Relaxed point defects in GeSi7 (P-43m)

Each is one defect in a periodic cell, named by the atoms that it adds and removes. Nearby atoms may have rearranged, and its site needn't be the most stable one. Unless it was free, the lattice is the bulk crystal's, which may come from another functional.

One Ge vacancy (Ge5Si42, charge +2), relaxed in r2SCAN+rVV10:
47
Lattice="-5.4588 -5.4588 5.4588 -5.4588 5.4588 5.4588 -5.4588 0 -10.9176" pbc="T T T"
Si -8.186 0.045 -8.179
Si -9.533 -1.376 -6.841
Si -6.83 1.391 -6.821
Si -8.183 -2.736 -5.501
Ge -5.454 -0.005 -5.441
Si -8.193 2.749 -5.422
Si -9.527 -4.074 -4.092
Si -12.295 -1.373 -4.079
Si -6.844 -1.396 -4.074
Si -9.522 1.362 -4.082
Si -10.942 -2.746 -2.752
Si -8.176 -0.011 -2.733
Si -2.709 -0.025 -2.708
Si -5.459 2.72 -2.723
Si -10.856 2.753 -2.749
Si -6.845 -4.073 -1.403
Si -14.944 -1.406 -1.423
Si -9.512 -1.401 -1.4
Si -4.101 -1.371 -1.383
Si -12.28 1.397 -1.406
Si -6.839 1.372 -1.372
Si -9.527 4.096 -1.367
Si -8.187 -2.751 -0.003
Ge -10.902 -0.007 -0.026
Ge -5.467 -0.003 0.02
Si -8.184 2.731 -0.002
Si -9.528 -4.073 1.397
Si -12.269 -1.372 1.377
Si -6.855 -1.402 1.393
Si -1.447 -1.432 1.443
Si -9.529 1.375 1.367
Si -4.089 1.399 1.403
Si -6.839 4.096 1.363
Si -5.422 -2.743 2.74
Si -13.66 -0.025 2.7
Si -8.193 -0.011 2.726
Si -10.914 2.718 2.719
Si -5.509 2.759 2.748
Si -6.846 -4.063 4.077
Si -9.526 -1.394 4.066
Si -6.843 1.36 4.074
Ge -10.916 -0.006 5.434
Si -8.177 2.746 5.411
Si -8.184 -2.733 5.493
Ge -5.455 0.011 5.457
Si -9.539 1.387 6.817
Si -8.186 0.045 8.177

One Ge vacancy (Ge5Si42, charge -2, atomic moments summing to 0.8 μB), loosely relaxed in r2SCAN+rVV10:
47
Lattice="-5.4588 -5.4588 5.4588 -5.4588 5.4588 5.4588 -5.4588 0 -10.9176" pbc="T T T"
Si -6.848 1.383 -6.883
Si -8.196 -2.769 -5.472
Ge -5.455 -0.001 -5.489
Si -8.191 2.769 -5.511
Si -9.614 -4.305 -4.34
Si -12.295 -1.391 -4.069
Si -6.846 -1.388 -4.11
Si -9.529 1.414 -4.109
Si -10.944 2.843 -2.857
Si -10.874 -2.838 -2.849
Si -5.472 -2.735 -2.74
Si -13.647 -0.027 -2.687
Si -8.198 -0.002 -2.748
Si -2.713 0.017 -2.667
Si -12.267 1.438 -1.458
Si -9.548 -1.431 -1.434
Si -4.091 -1.394 -1.375
Si -6.837 1.36 -1.369
Si -9.523 4.084 -1.429
Si -15.079 -1.127 -1.135
Ge -10.92 -0.001 -0.055
Si -8.186 -2.737 -0.003
Si -8.185 2.74 -0.002
Ge -5.452 -0.002 0.052
Si -1.296 -1.128 1.131
Si -9.524 -4.1 1.391
Si -12.282 -1.395 1.366
Si -6.822 -1.432 1.43
Si -9.531 1.36 1.366
Si -4.1 1.44 1.448
Si -6.844 4.084 1.423
Si -10.903 -2.734 2.733
Si -13.657 0.018 2.66
Si -8.172 -0.002 2.745
Si -2.724 -0.026 2.683
Si -5.496 -2.838 2.848
Si -5.425 2.84 2.85
Si -9.522 -1.391 4.103
Si -4.07 -1.393 4.064
Si -12.304 1.359 4.063
Si -6.842 1.417 4.103
Si -6.754 -4.312 4.34
Si -8.169 -2.766 5.465
Ge -10.913 -0.001 5.482
Ge -5.457 -0.006 5.454
Si -8.185 2.77 5.505
Si -9.523 1.384 6.881

One Ge vacancy (Ge5Si42, charge -4), loosely relaxed in r2SCAN+rVV10:
47
Lattice="-5.4588 -5.4588 5.4588 -5.4588 5.4588 5.4588 -5.4588 0 -10.9176" pbc="T T T"
Si -8.088 -0.067 -8.286
Si -6.882 1.409 -6.869
Ge -5.481 0.006 -5.484
Si -8.275 2.796 -5.527
Si -8.285 -2.804 -5.414
Si -11.946 4.371 -4.402
Si -9.824 -4.327 -4.325
Si -6.858 -1.412 -4.107
Si -4.063 1.349 -4.065
Si -9.547 1.403 -4.086
Si -10.884 -2.787 -2.798
Si -10.988 2.79 -2.809
Si -5.454 -2.724 -2.721
Si -8.197 -0.01 -2.742
Si -2.639 0.064 -2.66
Si -9.562 -1.4 -1.395
Si -4.018 -1.385 -1.381
Si -12.336 1.41 -1.412
Si -6.833 1.365 -1.378
Si -9.547 4.071 -1.422
Si -8.185 -2.732 0
Ge -10.954 0.002 -0.02
Ge -5.418 0 0.013
Si -8.189 2.741 -0.003
Si -12.351 -1.383 1.375
Si -6.803 -1.401 1.394
Si -9.538 1.363 1.374
Si -4.034 1.407 1.405
Si -6.826 4.069 1.414
Si -10.917 -2.725 2.719
Si -8.172 -0.012 2.737
Si -13.729 0.065 2.654
Si -5.489 -2.795 2.8
Si -5.387 2.785 2.797
Si -4.036 -1.376 4.035
Si -9.511 -1.412 4.102
Si -12.307 1.349 4.063
Si -6.823 1.402 4.081
Si -6.548 -4.338 4.337
Si -4.408 4.349 4.378
Si -8.088 -2.803 5.411
Ge -10.89 0.006 5.479
Ge -5.456 -0.028 5.457
Si -8.091 2.799 5.521
Si -6.873 -1.375 6.874
Si -9.487 1.413 6.861
Si -8.282 -0.065 8.278

One Ge vacancy (Ge5Si42, charge +1, atomic moments summing to 0.4 μB), loosely relaxed in r2SCAN+rVV10:
47
Lattice="-5.4588 -5.4588 5.4588 -5.4588 5.4588 5.4588 -5.4588 0 -10.9176" pbc="T T T"
Si -6.832 1.386 -6.842
Si -8.171 -2.744 -5.519
Ge -5.449 -0.009 -5.458
Si -8.171 2.757 -5.451
Si -9.525 -4.187 -4.22
Si -12.279 -1.384 -4.081
Si -6.849 -1.396 -4.09
Si -9.52 1.391 -4.098
Si -10.912 -2.814 -2.816
Si -10.886 2.818 -2.82
Si -13.613 0.028 -2.745
Si -8.183 -0.005 -2.743
Si -2.728 -0.036 -2.695
Si -5.446 2.713 -2.718
Si -12.255 1.426 -1.452
Si -6.849 -4.084 -1.408
Si -9.518 -1.431 -1.434
Si -4.119 -1.387 -1.376
Si -6.835 1.36 -1.363
Si -9.524 4.088 -1.39
Si -14.949 -1.24 -1.29
Ge -10.904 -0.01 -0.06
Si -8.185 -2.751 -0.005
Si -8.184 2.728 -0.001
Ge -5.464 -0.004 0.055
Si -1.44 -1.278 1.326
Si -9.523 -4.084 1.397
Si -12.25 -1.389 1.371
Si -6.849 -1.427 1.423
Si -9.532 1.36 1.357
Si -4.115 1.434 1.45
Si -6.841 4.089 1.387
Si -13.644 -0.037 2.683
Si -8.183 -0.002 2.736
Si -2.758 0.033 2.744
Si -10.925 2.713 2.711
Si -5.451 -2.803 2.8
Si -5.478 2.829 2.826
Si -9.52 -1.394 4.079
Si -4.09 -1.384 4.08
Si -6.844 1.393 4.093
Si -6.856 -4.162 4.192
Ge -10.92 -0.01 5.447
Si -8.2 2.754 5.445
Si -8.199 -2.737 5.511
Ge -5.457 0.014 5.458
Si -9.539 1.379 6.839

One Ge vacancy (Ge5Si42, charge -1, atomic moments summing to 0.4 μB), loosely relaxed in r2SCAN+rVV10:
47
Lattice="-5.4588 -5.4588 5.4588 -5.4588 5.4588 5.4588 -5.4588 0 -10.9176" pbc="T T T"
Si -6.863 1.402 -6.873
Si -8.2 -2.805 -5.488
Ge -10.913 0.005 -5.461
Ge -5.483 -0.004 -5.482
Si -8.191 2.817 -5.499
Si -9.56 -4.4 -4.327
Si -12.267 -1.422 -4.087
Si -6.866 -1.41 -4.113
Si -9.525 1.434 -4.12
Si -4.079 1.359 -4.076
Si -10.862 -2.891 -2.876
Si -10.924 2.912 -2.901
Si -8.197 0.004 -2.759
Si -13.593 -0.003 -2.734
Si -2.755 -0.017 -2.699
Si -5.437 2.718 -2.722
Si -9.532 -1.454 -1.463
Si -12.239 1.469 -1.497
Si -4.127 -1.388 -1.378
Si -6.84 1.354 -1.364
Si -9.525 4.098 -1.415
Si -15.023 -1.027 -1.159
Ge -10.901 0.003 -0.089
Si -8.185 -2.745 -0.001
Si -8.186 2.736 -0.004
Ge -5.472 -0.006 0.084
Si -1.365 -1.019 1.141
Si -12.248 -1.385 1.368
Si -9.527 1.355 1.361
Si -6.845 4.097 1.405
Si -6.834 -1.464 1.468
Si -4.136 1.465 1.484
Si -13.614 -0.011 2.695
Si -2.778 0.005 2.728
Si -10.937 2.714 2.714
Si -8.172 0.003 2.755
Si -5.5 -2.905 2.883
Si -5.448 2.901 2.882
Si -9.499 -1.415 4.106
Si -4.096 -1.424 4.083
Si -12.288 1.36 4.073
Si -6.841 1.432 4.113
Si -6.813 -4.425 4.344
Si -8.166 -2.807 5.486
Ge -10.884 -0.005 5.475
Si -8.184 2.815 5.487
Si -9.504 1.397 6.871

One Ge vacancy (Ge5Si42, charge -3, atomic moments summing to 0.4 μB), loosely relaxed in r2SCAN+rVV10:
47
Lattice="-5.4588 -5.4588 5.4588 -5.4588 5.4588 5.4588 -5.4588 0 -10.9176" pbc="T T T"
Si -6.838 1.383 -6.884
Si -9.774 4.278 -6.508
Si -8.228 -2.748 -5.458
Ge -5.441 0.006 -5.465
Si -8.224 2.747 -5.523
Si -9.792 -4.239 -4.445
Si -6.845 -1.389 -4.1
Si -9.528 1.387 -4.091
Si -12.336 -1.352 -4.03
Si -10.966 2.803 -2.852
Si -10.886 -2.791 -2.833
Si -5.458 -2.728 -2.734
Si -8.185 -0.004 -2.727
Si -13.742 -0.056 -2.622
Si -2.617 0.043 -2.586
Si -6.881 -4.107 -1.436
Si -9.549 -1.42 -1.415
Si -4.054 -1.395 -1.363
Si -12.316 1.426 -1.441
Si -6.826 1.369 -1.358
Si -9.546 4.084 -1.443
Ge -10.94 0.002 -0.054
Si -8.184 -2.743 0.001
Ge -5.432 -0.007 0.047
Si -8.187 2.757 -0.006
Si -9.487 -4.109 1.436
Si -12.322 -1.389 1.351
Si -6.814 -1.431 1.422
Si -9.542 1.369 1.352
Si -4.057 1.419 1.428
Si -6.827 4.082 1.433
Si -2.633 -0.055 2.615
Si -13.754 0.051 2.582
Si -10.916 -2.725 2.727
Si -8.185 -0.009 2.72
Si -5.48 -2.809 2.848
Si -5.409 2.79 2.83
Si -4.031 -1.353 4.028
Si -9.518 -1.396 4.096
Si -6.843 1.385 4.082
Si -6.567 -4.28 4.476
Si -8.134 -2.757 5.459
Ge -10.926 0.003 5.459
Ge -5.458 -0.019 5.456
Si -8.151 2.747 5.51
Si -6.604 4.299 6.474
Si -9.53 1.383 6.878

One Si vacancy (Ge6Si41, charge +2), relaxed in r2SCAN+rVV10:
47
Lattice="-5.4588 -5.4588 5.4588 -5.4588 5.4588 5.4588 -5.4588 0 -10.9176" pbc="T T T"
Si -6.823 -1.367 -9.519
Si -6.851 1.321 -6.816
Si -8.027 -2.588 -5.635
Ge -5.424 -0.007 -5.45
Si -8.192 2.717 -5.463
Ge -10.807 -5.393 -5.327
Si -9.539 1.361 -4.088
Si -6.828 -1.389 -4.041
Si -8.184 0.008 -2.735
Si -2.698 -0.015 -2.688
Si -10.917 2.723 -2.746
Si -5.463 2.726 -2.72
Si -11.052 -2.649 -2.629
Si -6.882 -4.079 -1.431
Si -9.49 -1.411 -1.399
Si -4.082 -1.38 -1.373
Si -12.285 1.322 -1.419
Si -6.829 1.374 -1.378
Si -9.562 4.063 -1.393
Si -14.98 -1.356 -1.342
Si -8.186 -2.758 0.001
Ge -10.916 -0.022 -0.017
Ge -5.461 -0.005 0.014
Si -8.164 2.735 -0.01
Si -12.295 -1.401 1.346
Si -9.515 -4.084 1.415
Si -6.845 -1.393 1.373
Si -9.524 1.371 1.358
Si -4.089 1.393 1.394
Si -6.836 4.093 1.382
Si -5.477 -2.755 2.716
Si -13.667 -0.052 2.699
Si -8.187 -0.007 2.718
Si -2.734 -0.013 2.726
Si -10.901 2.706 2.726
Si -5.475 2.752 2.753
Si -6.785 -4.079 4.143
Si -9.537 -1.38 4.068
Si -4.141 -1.386 4.061
Si -6.849 1.384 4.073
Si -8.208 -2.741 5.449
Ge -10.933 -0.013 5.431
Si -8.173 2.745 5.449
Ge -5.473 0.011 5.452
Si -6.857 -1.383 6.795
Si -9.55 1.39 6.809
Si -8.221 -0.008 8.167

One Si vacancy (Ge6Si41, charge -2, atomic moments summing to 0.9 μB), loosely relaxed in r2SCAN+rVV10:
47
Lattice="-5.4588 -5.4588 5.4588 -5.4588 5.4588 5.4588 -5.4588 0 -10.9176" pbc="T T T"
Si -6.809 -1.329 -9.542
Si -8.213 -0.058 -8.13
Si -6.844 1.394 -6.873
Si -9.512 -1.486 -6.737
Ge -5.465 -0.013 -5.498
Si -8.189 2.741 -5.469
Ge -10.925 -0.032 -5.446
Si -8.255 -2.953 -5.273
Ge -10.777 -5.151 -5.131
Si -6.845 -1.427 -4.131
Si -9.537 1.379 -4.087
Si -12.304 -1.408 -4.044
Si -10.882 -2.947 -2.945
Si -8.183 -0.036 -2.761
Si -13.643 -0.002 -2.695
Si -2.707 0.013 -2.711
Si -10.919 2.738 -2.73
Si -9.562 -1.498 -1.508
Si -9.496 4.167 -1.493
Si -4.067 -1.381 -1.381
Si -12.295 1.401 -1.353
Si -6.845 1.367 -1.395
Si -15.041 -1.255 -1.247
Ge -10.892 -0.066 -0.078
Si -8.196 2.77 -0.05
Si -8.183 -2.748 -0.044
Ge -5.456 0.013 0.013
Si -9.535 1.37 1.322
Si -9.531 -4.089 1.364
Si -12.301 -1.359 1.371
Si -6.838 -1.396 1.372
Si -4.078 1.385 1.434
Si -6.833 4.08 1.379
Si -13.706 0.169 2.5
Si -10.925 -2.731 2.705
Si -8.188 0.008 2.71
Si -10.902 2.73 2.711
Si -5.471 -2.743 2.761
Si -5.444 2.79 2.79
Si -12.311 1.352 4.012
Si -9.546 -1.382 4.07
Si -6.83 1.379 4.084
Si -6.814 -4.101 4.15
Ge -10.925 0.014 5.441
Si -8.206 -2.722 5.465
Si -8.167 2.746 5.478
Si -9.531 1.386 6.851

One Si vacancy (Ge6Si41, charge -4), loosely relaxed in r2SCAN+rVV10:
47
Lattice="-5.4588 -5.4588 5.4588 -5.4588 5.4588 5.4588 -5.4588 0 -10.9176" pbc="T T T"
Si -8.15 -0.018 -8.177
Si -6.758 1.443 -6.917
Si -9.468 -1.421 -6.797
Ge -10.907 -0.022 -5.462
Ge -5.492 -0.03 -5.484
Si -8.163 2.719 -5.49
Si -8.457 -2.949 -5.243
Ge -10.568 -5.155 -5.144
Si -6.922 -1.446 -4.154
Si -9.536 1.395 -4.085
Si -4.09 1.363 -4.092
Si -12.191 4.158 -4.137
Si -12.233 -1.424 -4.019
Si -10.691 -2.939 -2.977
Si -5.506 -2.737 -2.746
Si -13.626 -0.017 -2.714
Si -8.205 -0.032 -2.739
Si -2.702 0.027 -2.709
Si -10.946 2.717 -2.71
Si -9.62 -1.436 -1.446
Si -4.08 -1.392 -1.395
Si -6.847 1.368 -1.388
Si -9.501 4.111 -1.437
Si -15.035 -1.312 -1.301
Si -12.379 1.445 -1.314
Si -8.208 -2.733 -0.041
Ge -10.961 -0.026 -0.025
Ge -5.447 0.007 0.004
Si -8.209 2.735 -0.009
Si -6.838 -1.397 1.368
Si -12.372 -1.34 1.426
Si -9.563 1.367 1.36
Si -4.047 1.388 1.395
Si -6.831 4.073 1.382
Si -13.872 0.149 2.522
Si -10.932 -2.721 2.708
Si -8.194 0.002 2.719
Si -5.455 -2.726 2.755
Si -5.426 2.755 2.752
Si -12.384 1.307 3.999
Si -9.531 -1.393 4.085
Si -6.831 1.382 4.078
Si -6.746 -4.144 4.158
Ge -10.931 0.023 5.434
Si -8.139 -2.73 5.458
Si -8.157 2.76 5.478
Si -9.518 1.385 6.846

One Si vacancy (Ge6Si41, charge +1, atomic moments summing to 0.4 μB), loosely relaxed in r2SCAN+rVV10:
47
Lattice="-5.4588 -5.4588 5.4588 -5.4588 5.4588 5.4588 -5.4588 0 -10.9176" pbc="T T T"
Si -6.85 -1.342 -9.493
Si -6.873 1.356 -6.849
Si -8.069 -2.718 -5.527
Ge -5.45 0.013 -5.475
Si -8.208 2.738 -5.469
Ge -10.893 -5.194 -5.174
Si -6.811 -1.39 -4.075
Si -9.534 1.363 -4.095
Si -10.977 -2.939 -2.922
Si -8.19 -0.027 -2.753
Si -10.905 2.735 -2.756
Si -2.705 -0.002 -2.695
Si -5.458 2.712 -2.733
Si -9.535 -1.532 -1.537
Si -6.814 -4.041 -1.398
Si -4.073 -1.369 -1.369
Si -12.255 1.34 -1.422
Si -6.843 1.363 -1.392
Si -9.552 4.099 -1.414
Si -15.021 -1.235 -1.235
Ge -10.873 -0.081 -0.102
Si -8.195 -2.742 -0.025
Ge -5.464 0.015 0.023
Si -8.161 2.747 -0.022
Si -12.25 -1.415 1.313
Si -9.527 1.349 1.315
Si -9.513 -4.086 1.388
Si -6.85 -1.384 1.369
Si -4.104 1.413 1.437
Si -6.832 4.097 1.39
Si -5.488 -2.75 2.73
Si -8.188 0.008 2.711
Si -10.873 2.723 2.704
Si -13.51 -0.074 2.754
Si -2.78 -0.031 2.777
Si -5.469 2.809 2.813
Si -6.843 -4.049 4.139
Si -9.554 -1.368 4.058
Si -4.137 -1.432 4.125
Si -6.847 1.388 4.086
Si -8.25 -2.714 5.454
Ge -10.915 -0.002 5.45
Ge -5.492 -0.005 5.474
Si -8.17 2.755 5.466
Si -6.874 -1.409 6.823
Si -9.534 1.396 6.838
Si -8.205 -0.01 8.196

One Si vacancy (Ge6Si41, charge -1, atomic moments summing to 1.3 μB), loosely relaxed in r2SCAN+rVV10:
47
Lattice="-5.4588 -5.4588 5.4588 -5.4588 5.4588 5.4588 -5.4588 0 -10.9176" pbc="T T T"
Si -6.772 -1.321 -9.559
Si -8.176 -0.02 -8.184
Si -6.816 1.376 -6.865
Ge -5.473 -0.021 -5.46
Si -8.181 2.721 -5.48
Si -8.276 -2.803 -5.43
Ge -10.678 -5.236 -5.227
Si -12.28 -1.405 -4.08
Si -6.881 -1.423 -4.099
Si -9.537 1.377 -4.086
Si -10.866 -2.825 -2.831
Si -8.19 -0.013 -2.736
Si -2.698 0.007 -2.699
Si -10.934 2.723 -2.731
Si -6.884 -4.102 -1.428
Si -9.552 -1.428 -1.431
Si -4.077 -1.383 -1.384
Si -12.329 1.381 -1.375
Si -6.834 1.372 -1.383
Si -9.547 4.08 -1.399
Si -15.009 -1.32 -1.316
Si -8.197 -2.741 -0.017
Ge -10.931 -0.029 -0.035
Ge -5.451 0.004 0.01
Si -8.186 2.734 -0.008
Si -9.532 -4.093 1.387
Si -12.32 -1.376 1.373
Si -6.843 -1.389 1.371
Si -9.549 1.368 1.356
Si -4.068 1.393 1.4
Si -6.833 4.082 1.383
Si -13.737 0.023 2.647
Si -10.925 -2.726 2.719
Si -5.47 -2.74 2.729
Si -8.195 0.001 2.718
Si -10.93 2.722 2.72
Si -5.45 2.76 2.76
Si -6.769 -4.107 4.145
Si -9.537 -1.385 4.075
Si -4.086 -1.399 4.083
Si -6.842 1.385 4.075
Si -8.18 -2.735 5.448
Ge -10.929 0.006 5.437
Ge -5.465 -0.004 5.452
Si -8.159 2.76 5.467
Si -9.528 1.387 6.829
Si -8.187 -0.019 8.183

One Si vacancy (Ge6Si41, charge -3, atomic moments summing to 0.4 μB), loosely relaxed in r2SCAN+rVV10:
47
Lattice="-5.4588 -5.4588 5.4588 -5.4588 5.4588 5.4588 -5.4588 0 -10.9176" pbc="T T T"
Si -8.172 -0.035 -8.157
Si -6.756 1.432 -6.945
Si -9.49 -1.433 -6.756
Ge -5.453 -0.002 -5.509
Si -8.156 2.7 -5.504
Si -8.38 -2.888 -5.184
Ge -10.651 -5.251 -5.069
Si -6.863 -1.388 -4.143
Si -9.536 1.389 -4.085
Si -12.257 4.094 -4.097
Si -12.284 -1.376 -4.027
Si -10.75 -2.88 -3.031
Si -5.48 -2.72 -2.758
Si -13.658 0.004 -2.687
Si -8.184 -0.012 -2.74
Si -2.683 0.021 -2.687
Si -10.954 2.7 -2.698
Si -9.593 -1.44 -1.483
Si -9.505 4.121 -1.475
Si -4.077 -1.388 -1.387
Si -6.835 1.375 -1.379
Si -15.035 -1.313 -1.272
Si -12.381 1.436 -1.288
Si -8.196 -2.735 -0.06
Ge -10.933 -0.036 -0.05
Ge -5.447 0.004 0.016
Si -8.202 2.754 -0.028
Si -9.554 1.373 1.341
Si -9.512 -4.092 1.368
Si -12.313 -1.388 1.377
Si -6.837 -1.405 1.371
Si -4.059 1.386 1.416
Si -6.834 4.08 1.38
Si -13.812 0.097 2.435
Si -10.911 -2.739 2.709
Si -8.195 0.001 2.707
Si -5.461 -2.733 2.778
Si -5.44 2.766 2.765
Si -12.383 1.327 3.954
Si -9.536 -1.387 4.078
Si -6.841 1.381 4.072
Si -6.746 -4.13 4.206
Ge -10.954 0.022 5.416
Si -8.168 -2.717 5.475
Ge -5.466 -0.009 5.46
Si -8.183 2.734 5.474
Si -9.552 1.381 6.847

One interstitial Ge atom (Ge7Si42, charge +4), relaxed in r2SCAN+rVV10:
49
Lattice="-5.4588 -5.4588 5.4588 -5.4588 5.4588 5.4588 -5.4588 0 -10.9176" pbc="T T T"
Si -7.066 -1.606 -9.304
Si -6.79 1.334 -6.854
Si -9.564 -1.393 -6.793
Si -8.071 -2.652 -5.495
Ge -5.427 -0.017 -5.459
Si -8.093 2.664 -5.429
Si -9.515 1.367 -4.096
Si -6.781 -1.335 -4.045
Si -9.286 -3.851 -3.877
Si -2.832 -0.042 -2.796
Si -13.557 0.065 -2.798
Si -10.955 -2.691 -2.708
Si -8.185 0.003 -2.73
Si -10.828 2.699 -2.694
Si -5.477 2.711 -2.726
Si -6.81 -4.033 -1.356
Si -9.521 -1.368 -1.384
Si -4.133 -1.378 -1.379
Si -12.228 1.372 -1.365
Si -6.851 1.38 -1.382
Si -9.508 4.085 -1.369
Si -8.192 -2.718 -0.004
Ge -15.158 -0.029 -0.012
Ge -10.88 -0.011 0.008
Ge -5.499 -0.01 -0.013
Ge -1.14 0.01 0.047
Si -8.189 2.708 -0.002
Si -9.567 -4.04 1.349
Si -12.247 -1.38 1.369
Si -6.865 -1.366 1.376
Si -9.532 1.382 1.375
Si -4.149 1.376 1.359
Si -6.868 4.091 1.361
Si -5.439 -2.695 2.705
Si -8.202 0.004 2.722
Si -10.908 2.715 2.718
Si -5.556 2.7 2.688
Si -13.55 -0.039 2.789
Si -2.82 0.061 2.786
Si -7.099 -3.871 3.888
Si -9.601 -1.336 4.037
Si -6.866 1.364 4.088
Ge -10.95 -0.011 5.448
Si -8.281 2.673 5.418
Si -8.314 -2.644 5.489
Ge -5.456 0.039 5.451
Si -6.817 -1.383 6.779
Si -9.587 1.346 6.848
Si -9.297 -1.615 9.284

One interstitial Ge atom (Ge7Si42, charge -2), loosely relaxed in r2SCAN+rVV10:
49
Lattice="-5.4588 -5.4588 5.4588 -5.4588 5.4588 5.4588 -5.4588 0 -10.9176" pbc="T T T"
Si -8.128 0.049 -8.213
Si -9.464 -1.327 -6.846
Si -6.786 1.361 -6.816
Si -8.119 -2.671 -5.455
Ge -5.408 -0.017 -5.476
Ge -10.881 -0.012 -5.442
Si -8.151 2.704 -5.431
Ge -9.957 4.846 -4.54
Si -6.774 -1.361 -4.061
Si -9.41 -3.899 -3.952
Si -12.293 -1.328 -4.035
Si -9.51 1.364 -4.047
Si -12.265 4.051 -4.023
Si -2.736 0.066 -2.769
Si -10.921 -2.669 -2.67
Si -13.627 0.049 -2.671
Si -8.156 0.001 -2.715
Si -10.893 2.675 -2.657
Si -14.945 -1.404 -1.409
Si -4.005 -1.391 -1.394
Si -6.805 1.383 -1.365
Si -9.481 4.056 -1.366
Si -6.756 -4.04 -1.299
Si -9.509 -1.355 -1.341
Si -12.252 1.34 -1.286
Si -8.155 -2.706 0.023
Ge -5.42 -0.033 -0.041
Si -8.157 2.708 0.023
Ge -10.889 -0.035 0.086
Si -9.551 -4.041 1.348
Si -4.059 1.344 1.336
Si -12.298 -1.391 1.443
Si -6.802 -1.349 1.381
Si -9.506 1.385 1.413
Si -6.83 4.058 1.408
Si -5.388 -2.659 2.713
Si -5.426 2.678 2.708
Si -10.897 -2.729 2.753
Si -8.156 0.003 2.761
Si -13.57 0.066 2.818
Si -10.873 2.732 2.755
Si -6.89 -3.89 3.989
Si -9.532 -1.362 4.107
Si -6.806 1.365 4.097
Ge -6.338 4.856 4.559
Si -8.191 -2.673 5.501
Ge -10.9 -0.02 5.522
Si -8.164 2.701 5.487
Si -9.525 1.359 6.865

One interstitial Ge atom (Ge7Si42, charge +3, atomic moments summing to 0.5 μB), loosely relaxed in r2SCAN+rVV10:
49
Lattice="-5.4588 -5.4588 5.4588 -5.4588 5.4588 5.4588 -5.4588 0 -10.9176" pbc="T T T"
Si -6.792 1.319 -6.865
Si -9.567 -1.385 -6.795
Si -8.073 -2.64 -5.491
Ge -5.422 -0.008 -5.477
Si -8.095 2.651 -5.446
Si -6.776 -1.327 -4.057
Si -9.517 1.362 -4.1
Si -9.286 -3.847 -3.876
Si -13.561 0.044 -2.789
Si -2.831 -0.022 -2.792
Si -10.958 -2.694 -2.712
Si -8.181 0.004 -2.734
Si -10.831 2.713 -2.712
Si -5.474 2.72 -2.731
Si -9.529 -1.364 -1.385
Si -4.12 -1.377 -1.374
Si -12.234 1.38 -1.37
Si -6.848 1.384 -1.386
Si -9.503 4.089 -1.372
Si -6.806 -4.037 -1.34
Si -8.193 -2.711 -0.002
Ge -15.121 -0.02 -0.016
Ge -10.89 -0.004 0.01
Ge -5.497 -0.007 -0.015
Ge -1.085 -0.002 0.027
Si -8.192 2.712 -0.004
Si -9.571 -4.042 1.339
Si -12.263 -1.379 1.367
Si -6.856 -1.366 1.382
Si -9.536 1.386 1.379
Si -4.148 1.375 1.361
Si -6.883 4.091 1.365
Si -5.439 -2.702 2.713
Si -8.208 0.002 2.726
Si -10.911 2.724 2.725
Si -5.563 2.702 2.696
Si -13.551 -0.02 2.795
Si -2.822 0.038 2.777
Si -3.849 3.829 3.83
Si -7.089 -3.874 3.895
Si -9.607 -1.331 4.052
Si -6.873 1.36 4.094
Si -8.288 2.66 5.439
Si -8.313 -2.646 5.481
Ge -10.96 -0.009 5.47
Ge -5.462 0.028 5.454
Si -6.82 -1.385 6.782
Si -9.592 1.327 6.858
Si -7.065 3.853 7.054

One interstitial Ge atom (Ge7Si42, charge -1, atomic moments summing to 0.3 μB), loosely relaxed in r2SCAN+rVV10:
49
Lattice="-5.4588 -5.4588 5.4588 -5.4588 5.4588 5.4588 -5.4588 0 -10.9176" pbc="T T T"
Si -8.145 0.047 -8.195
Si -9.475 -1.344 -6.836
Si -6.788 1.363 -6.82
Si -8.117 -2.68 -5.455
Ge -5.414 -0.011 -5.473
Ge -10.883 -0.013 -5.44
Si -8.137 2.703 -5.419
Ge -9.972 4.822 -4.545
Si -6.774 -1.362 -4.063
Si -9.507 1.362 -4.052
Si -9.407 -3.905 -3.951
Si -12.287 -1.344 -4.04
Si -12.299 4.026 -3.997
Si -2.748 0.081 -2.778
Si -10.917 -2.675 -2.672
Si -13.618 0.045 -2.681
Si -8.151 -0.001 -2.716
Si -10.874 2.683 -2.66
Si -14.918 -1.433 -1.425
Si -4.015 -1.37 -1.391
Si -6.805 1.383 -1.368
Si -9.478 4.076 -1.364
Si -6.748 -4.035 -1.294
Si -9.507 -1.352 -1.346
Si -12.249 1.347 -1.298
Si -8.154 -2.699 0.02
Ge -5.425 -0.018 -0.029
Si -8.156 2.714 0.021
Ge -10.883 -0.023 0.075
Si -9.556 -4.034 1.338
Si -4.06 1.351 1.347
Si -12.288 -1.37 1.44
Si -6.801 -1.35 1.386
Si -9.505 1.383 1.412
Si -6.832 4.076 1.405
Si -5.393 -2.67 2.716
Si -5.442 2.684 2.709
Si -10.897 -2.723 2.75
Si -8.158 -0.001 2.758
Si -13.559 0.081 2.822
Si -10.869 2.737 2.755
Si -6.896 -3.902 3.991
Si -9.529 -1.363 4.107
Si -6.807 1.363 4.1
Ge -6.33 4.825 4.577
Si -8.191 -2.681 5.5
Ge -10.894 -0.015 5.518
Si -8.175 2.703 5.473
Si -9.523 1.361 6.867
